Relaxed structures from a DFT study of CF4 adsorbed on Ir(111), with a quarter layer of O in fcc hollows (2×2)

They can include metastable forms and reference structures, such as a clean host or a free molecule. Learned potentials proposed many of the starting structures, and made any amorphous part.

A slab (CF4Ir64O4), relaxed in r2SCAN+rVV10 with the first 32 atoms held:
73
Lattice="10.8437 0 0 -5.4218 9.3909 0 0 0 25" pbc="T T F"
Ir 0 1.565 5
Ir 2.711 1.565 5
Ir 5.422 1.565 5
Ir 8.133 1.565 5
Ir -1.355 3.913 5
Ir 1.355 3.913 5
Ir 4.066 3.913 5
Ir 6.777 3.913 5
Ir -2.711 6.261 5
Ir 0 6.261 5
Ir 2.711 6.261 5
Ir 5.422 6.261 5
Ir -4.066 8.608 5
Ir -1.355 8.608 5
Ir 1.355 8.608 5
Ir 4.066 8.608 5
Ir 1.355 0.783 7.213
Ir 4.066 0.783 7.213
Ir 6.777 0.783 7.213
Ir 9.488 0.783 7.213
Ir 0 3.13 7.213
Ir 2.711 3.13 7.213
Ir 5.422 3.13 7.213
Ir 8.133 3.13 7.213
Ir -1.355 5.478 7.213
Ir 1.355 5.478 7.213
Ir 4.066 5.478 7.213
Ir 6.777 5.478 7.213
Ir -2.711 7.826 7.213
Ir 0 7.826 7.213
Ir 2.711 7.826 7.213
Ir 5.422 7.826 7.213
Ir -1.351 2.35 9.383
Ir 1.359 2.346 9.398
Ir 4.07 2.349 9.383
Ir 6.781 2.346 9.397
Ir -2.703 4.691 9.38
Ir 0.001 4.691 9.383
Ir 2.719 4.691 9.379
Ir 5.423 4.691 9.383
Ir -4.062 7.045 9.383
Ir -1.352 7.041 9.397
Ir 1.359 7.044 9.383
Ir 4.07 7.041 9.396
Ir -5.414 9.387 9.379
Ir -2.711 9.387 9.383
Ir 0.008 9.386 9.381
Ir 2.712 9.387 9.383
Ir 0.058 1.601 11.634
Ir 2.645 1.603 11.634
Ir 5.482 1.602 11.632
Ir 8.069 1.603 11.634
Ir 1.354 3.846 11.633
Ir 6.777 3.843 11.633
Ir -1.354 3.913 11.56
Ir 4.067 3.913 11.561
Ir -2.65 6.297 11.633
Ir -0.063 6.298 11.634
Ir 2.772 6.295 11.631
Ir 5.36 6.297 11.634
Ir -1.357 8.539 11.632
Ir 4.068 8.538 11.631
Ir -4.065 8.608 11.56
Ir 1.357 8.608 11.56
O 4.063 0.785 12.825
O 9.485 0.78 12.828
O 1.356 5.483 12.828
O 6.778 5.478 12.826
F 1.733 8.438 14.565
F 6.136 0.878 15.109
F -0.357 8.388 15.123
C 0.805 8.974 15.358
F 1.152 8.785 16.619

A slab (CF4Ir64O4), relaxed in r2SCAN+rVV10 with the first 32 atoms held:
73
Lattice="10.8437 0 0 -5.4218 9.3909 0 0 0 25" pbc="T T F"
Ir 0 1.565 5
Ir 2.711 1.565 5
Ir 5.422 1.565 5
Ir 8.133 1.565 5
Ir -1.355 3.913 5
Ir 1.355 3.913 5
Ir 4.066 3.913 5
Ir 6.777 3.913 5
Ir -2.711 6.261 5
Ir 0 6.261 5
Ir 2.711 6.261 5
Ir 5.422 6.261 5
Ir -4.066 8.608 5
Ir -1.355 8.608 5
Ir 1.355 8.608 5
Ir 4.066 8.608 5
Ir 1.355 0.783 7.213
Ir 4.066 0.783 7.213
Ir 6.777 0.783 7.213
Ir 9.488 0.783 7.213
Ir 0 3.13 7.213
Ir 2.711 3.13 7.213
Ir 5.422 3.13 7.213
Ir 8.133 3.13 7.213
Ir -1.355 5.478 7.213
Ir 1.355 5.478 7.213
Ir 4.066 5.478 7.213
Ir 6.777 5.478 7.213
Ir -2.711 7.826 7.213
Ir 0 7.826 7.213
Ir 2.711 7.826 7.213
Ir 5.422 7.826 7.213
Ir -1.351 2.349 9.385
Ir 1.359 2.346 9.397
Ir 4.071 2.349 9.384
Ir 6.781 2.346 9.397
Ir -2.703 4.691 9.379
Ir 0.002 4.692 9.383
Ir 2.719 4.691 9.38
Ir 5.422 4.691 9.383
Ir -4.062 7.045 9.383
Ir -1.352 7.041 9.396
Ir 1.36 7.045 9.383
Ir 4.07 7.041 9.397
Ir -5.414 9.386 9.38
Ir -2.71 9.387 9.384
Ir 0.008 9.386 9.38
Ir 2.712 9.386 9.383
Ir 0.061 1.599 11.632
Ir 2.647 1.602 11.635
Ir 5.482 1.6 11.633
Ir 8.068 1.601 11.634
Ir 1.357 3.843 11.632
Ir 6.777 3.843 11.632
Ir -1.354 3.913 11.56
Ir 4.068 3.912 11.56
Ir -2.651 6.297 11.631
Ir -0.063 6.299 11.633
Ir 2.77 6.293 11.633
Ir 5.36 6.295 11.635
Ir -1.355 8.539 11.633
Ir 4.067 8.536 11.633
Ir -4.065 8.607 11.56
Ir 1.357 8.607 11.56
O 4.066 0.783 12.827
O 9.488 0.781 12.825
O 1.351 5.477 12.829
O 6.78 5.476 12.829
F -1.315 4.306 14.544
F -0.246 2.503 15.08
F 8.434 2.522 15.091
C -1.32 3.23 15.332
F -1.311 3.619 16.594

A slab (CF4Ir64O4), relaxed in r2SCAN+rVV10 with the first 32 atoms held:
73
Lattice="10.8437 0 0 -5.4218 9.3909 0 0 0 25" pbc="T T F"
Ir 0 1.565 5
Ir 2.711 1.565 5
Ir 5.422 1.565 5
Ir 8.133 1.565 5
Ir -1.355 3.913 5
Ir 1.355 3.913 5
Ir 4.066 3.913 5
Ir 6.777 3.913 5
Ir -2.711 6.261 5
Ir 0 6.261 5
Ir 2.711 6.261 5
Ir 5.422 6.261 5
Ir -4.066 8.608 5
Ir -1.355 8.608 5
Ir 1.355 8.608 5
Ir 4.066 8.608 5
Ir 1.355 0.783 7.213
Ir 4.066 0.783 7.213
Ir 6.777 0.783 7.213
Ir 9.488 0.783 7.213
Ir 0 3.13 7.213
Ir 2.711 3.13 7.213
Ir 5.422 3.13 7.213
Ir 8.133 3.13 7.213
Ir -1.355 5.478 7.213
Ir 1.355 5.478 7.213
Ir 4.066 5.478 7.213
Ir 6.777 5.478 7.213
Ir -2.711 7.826 7.213
Ir 0 7.826 7.213
Ir 2.711 7.826 7.213
Ir 5.422 7.826 7.213
Ir -1.351 2.349 9.383
Ir 1.359 2.346 9.398
Ir 4.07 2.349 9.383
Ir 6.781 2.346 9.397
Ir -2.703 4.691 9.38
Ir 0.001 4.691 9.383
Ir 2.719 4.69 9.379
Ir 5.423 4.691 9.384
Ir -4.062 7.044 9.384
Ir -1.352 7.041 9.396
Ir 1.36 7.044 9.383
Ir 4.07 7.041 9.396
Ir -5.413 9.386 9.379
Ir -2.71 9.387 9.383
Ir 0.009 9.386 9.381
Ir 2.713 9.387 9.383
Ir 0.058 1.599 11.634
Ir 2.645 1.603 11.635
Ir 5.482 1.601 11.632
Ir 8.069 1.602 11.634
Ir 1.355 3.846 11.634
Ir 6.777 3.843 11.633
Ir -1.354 3.912 11.561
Ir 4.067 3.912 11.56
Ir -2.651 6.295 11.633
Ir -0.064 6.297 11.634
Ir 2.772 6.294 11.631
Ir 5.359 6.297 11.635
Ir -1.357 8.538 11.632
Ir 4.068 8.538 11.631
Ir -4.065 8.608 11.56
Ir 1.357 8.607 11.56
O 4.064 0.784 12.825
O 9.483 0.78 12.829
O 1.355 5.483 12.829
O 6.776 5.479 12.827
F 1.731 8.393 14.544
F 6.148 0.844 15.075
F -0.364 8.365 15.086
C 0.801 8.94 15.329
F 1.137 8.752 16.592

A slab (CF4Ir64O4), relaxed in r2SCAN+rVV10 with the first 32 atoms held:
73
Lattice="10.8437 0 0 -5.4218 9.3909 0 0 0 25" pbc="T T F"
Ir 0 1.565 5
Ir 2.711 1.565 5
Ir 5.422 1.565 5
Ir 8.133 1.565 5
Ir -1.355 3.913 5
Ir 1.355 3.913 5
Ir 4.066 3.913 5
Ir 6.777 3.913 5
Ir -2.711 6.261 5
Ir 0 6.261 5
Ir 2.711 6.261 5
Ir 5.422 6.261 5
Ir -4.066 8.608 5
Ir -1.355 8.608 5
Ir 1.355 8.608 5
Ir 4.066 8.608 5
Ir 1.355 0.783 7.213
Ir 4.066 0.783 7.213
Ir 6.777 0.783 7.213
Ir 9.488 0.783 7.213
Ir 0 3.13 7.213
Ir 2.711 3.13 7.213
Ir 5.422 3.13 7.213
Ir 8.133 3.13 7.213
Ir -1.355 5.478 7.213
Ir 1.355 5.478 7.213
Ir 4.066 5.478 7.213
Ir 6.777 5.478 7.213
Ir -2.711 7.826 7.213
Ir 0 7.826 7.213
Ir 2.711 7.826 7.213
Ir 5.422 7.826 7.213
Ir -1.351 2.348 9.383
Ir 1.359 2.346 9.397
Ir 4.071 2.349 9.384
Ir 6.781 2.346 9.396
Ir -2.704 4.691 9.379
Ir 0 4.691 9.385
Ir 2.719 4.691 9.38
Ir 5.422 4.691 9.383
Ir -4.062 7.045 9.383
Ir -1.352 7.041 9.396
Ir 1.36 7.045 9.383
Ir 4.07 7.041 9.398
Ir -5.414 9.386 9.38
Ir -2.71 9.387 9.384
Ir 0.008 9.386 9.38
Ir 2.712 9.386 9.383
Ir 0.061 1.599 11.632
Ir 2.647 1.602 11.635
Ir 5.482 1.6 11.633
Ir 8.068 1.601 11.633
Ir 1.356 3.843 11.632
Ir 6.776 3.843 11.631
Ir -1.355 3.912 11.559
Ir 4.068 3.912 11.56
Ir -2.651 6.296 11.632
Ir -0.064 6.298 11.634
Ir 2.773 6.296 11.633
Ir 5.36 6.297 11.635
Ir -1.355 8.539 11.633
Ir 4.067 8.541 11.633
Ir -4.065 8.608 11.561
Ir 1.357 8.607 11.56
O 4.065 0.783 12.827
O 9.487 0.787 12.829
O 1.356 5.479 12.826
O 6.78 5.476 12.829
F -1.747 3.674 14.544
F 0.35 3.639 15.077
F -0.735 5.511 15.077
C -0.813 4.216 15.327
F -1.144 4.024 16.59

A slab (CF4Ir64O4), relaxed in rev-vdW-DF2 with the first 32 atoms held:
73
Lattice="10.9141 0 0 -5.4571 9.4519 0 0 0 25.1625" pbc="T T F"
Ir 0 1.575 5.032
Ir 2.729 1.575 5.032
Ir 5.457 1.575 5.032
Ir 8.186 1.575 5.032
Ir -1.364 3.938 5.032
Ir 1.364 3.938 5.032
Ir 4.092 3.938 5.032
Ir 6.821 3.938 5.032
Ir -2.729 6.302 5.032
Ir 0 6.302 5.032
Ir 2.729 6.302 5.032
Ir 5.457 6.302 5.032
Ir -4.092 8.664 5.032
Ir -1.364 8.664 5.032
Ir 1.364 8.664 5.032
Ir 4.092 8.664 5.032
Ir 1.364 0.788 7.26
Ir 4.092 0.788 7.26
Ir 6.821 0.788 7.26
Ir 9.55 0.788 7.26
Ir 0 3.15 7.26
Ir 2.729 3.15 7.26
Ir 5.457 3.15 7.26
Ir 8.186 3.15 7.26
Ir -1.364 5.514 7.26
Ir 1.364 5.514 7.26
Ir 4.092 5.514 7.26
Ir 6.821 5.514 7.26
Ir -2.729 7.877 7.26
Ir 0 7.877 7.26
Ir 2.729 7.877 7.26
Ir 5.457 7.877 7.26
Ir -1.361 2.364 9.445
Ir 4.096 2.364 9.445
Ir -2.722 4.722 9.442
Ir 0.001 4.722 9.445
Ir 2.735 4.722 9.441
Ir 5.458 4.723 9.445
Ir -4.089 7.09 9.445
Ir 1.368 7.089 9.444
Ir -5.45 9.448 9.441
Ir -2.728 9.449 9.445
Ir 0.006 9.448 9.442
Ir 2.73 9.449 9.445
Ir 1.367 2.361 9.465
Ir 6.824 2.361 9.464
Ir -1.361 7.087 9.463
Ir 4.096 7.087 9.464
Ir -1.363 3.938 11.635
Ir 4.094 3.938 11.635
Ir -4.092 8.664 11.635
Ir 1.366 8.663 11.633
Ir 0.054 1.607 11.706
Ir 2.669 1.61 11.709
Ir 5.512 1.608 11.705
Ir 8.127 1.609 11.708
Ir 1.363 3.876 11.706
Ir 6.821 3.874 11.706
Ir -2.674 6.334 11.706
Ir -0.059 6.335 11.708
Ir 2.784 6.333 11.704
Ir 5.398 6.335 11.708
Ir -1.365 8.6 11.704
Ir 4.093 8.601 11.705
O 4.092 0.788 12.921
O 9.547 0.786 12.923
O 1.364 5.517 12.923
O 6.821 5.514 12.922
F 1.75 8.422 14.864
F -0.378 8.354 15.344
F 6.145 0.806 15.375
C 0.782 8.951 15.627
F 1.081 8.762 16.912

A slab (CF4Ir64O4), relaxed in vdW-DF2 with the first 32 atoms held:
73
Lattice="11.2731 0 0 -5.6365 9.7628 0 0 0 25.99" pbc="T T F"
Ir 0 1.627 5.198
Ir 2.818 1.627 5.198
Ir 5.637 1.627 5.198
Ir 8.455 1.627 5.198
Ir -1.409 4.068 5.198
Ir 1.409 4.068 5.198
Ir 4.227 4.068 5.198
Ir 7.045 4.068 5.198
Ir -2.818 6.509 5.198
Ir 0 6.509 5.198
Ir 2.818 6.509 5.198
Ir 5.637 6.509 5.198
Ir -4.227 8.949 5.198
Ir -1.409 8.949 5.198
Ir 1.409 8.949 5.198
Ir 4.227 8.949 5.198
Ir 1.409 0.814 7.499
Ir 4.227 0.814 7.499
Ir 7.045 0.814 7.499
Ir 9.864 0.814 7.499
Ir 0 3.254 7.499
Ir 2.818 3.254 7.499
Ir 5.637 3.254 7.499
Ir 8.455 3.254 7.499
Ir -1.409 5.695 7.499
Ir 1.409 5.695 7.499
Ir 4.227 5.695 7.499
Ir 7.045 5.695 7.499
Ir -2.818 8.136 7.499
Ir 0 8.136 7.499
Ir 2.818 8.136 7.499
Ir 5.637 8.136 7.499
Ir -1.407 2.442 9.746
Ir 4.229 2.442 9.746
Ir -2.811 4.877 9.741
Ir 0 4.879 9.746
Ir 2.826 4.877 9.741
Ir 5.637 4.88 9.746
Ir -4.225 7.323 9.746
Ir 1.411 7.322 9.745
Ir -5.629 9.759 9.741
Ir -2.818 9.761 9.746
Ir 0.008 9.758 9.741
Ir 2.819 9.761 9.745
Ir 1.409 2.441 9.77
Ir 7.046 2.441 9.769
Ir -1.409 7.322 9.769
Ir 4.227 7.322 9.769
Ir -1.407 4.067 12.005
Ir 4.229 4.067 12.005
Ir -4.225 8.948 12.005
Ir 1.412 8.948 12.002
Ir 0.092 1.682 12.112
Ir 2.715 1.687 12.114
Ir 5.73 1.683 12.109
Ir 8.352 1.687 12.113
Ir 1.408 3.961 12.112
Ir 7.045 3.96 12.111
Ir -2.725 6.564 12.111
Ir -0.103 6.568 12.112
Ir 2.912 6.563 12.11
Ir 5.534 6.568 12.113
Ir -1.41 8.84 12.109
Ir 4.227 8.841 12.111
O 4.226 0.815 13.24
O 9.859 0.814 13.243
O 1.406 5.699 13.243
O 7.043 5.697 13.242
F 1.624 8.767 15.312
F 6.276 0.932 15.743
F -0.531 8.824 15.786
C 0.668 9.381 16.053
F 0.955 9.231 17.362
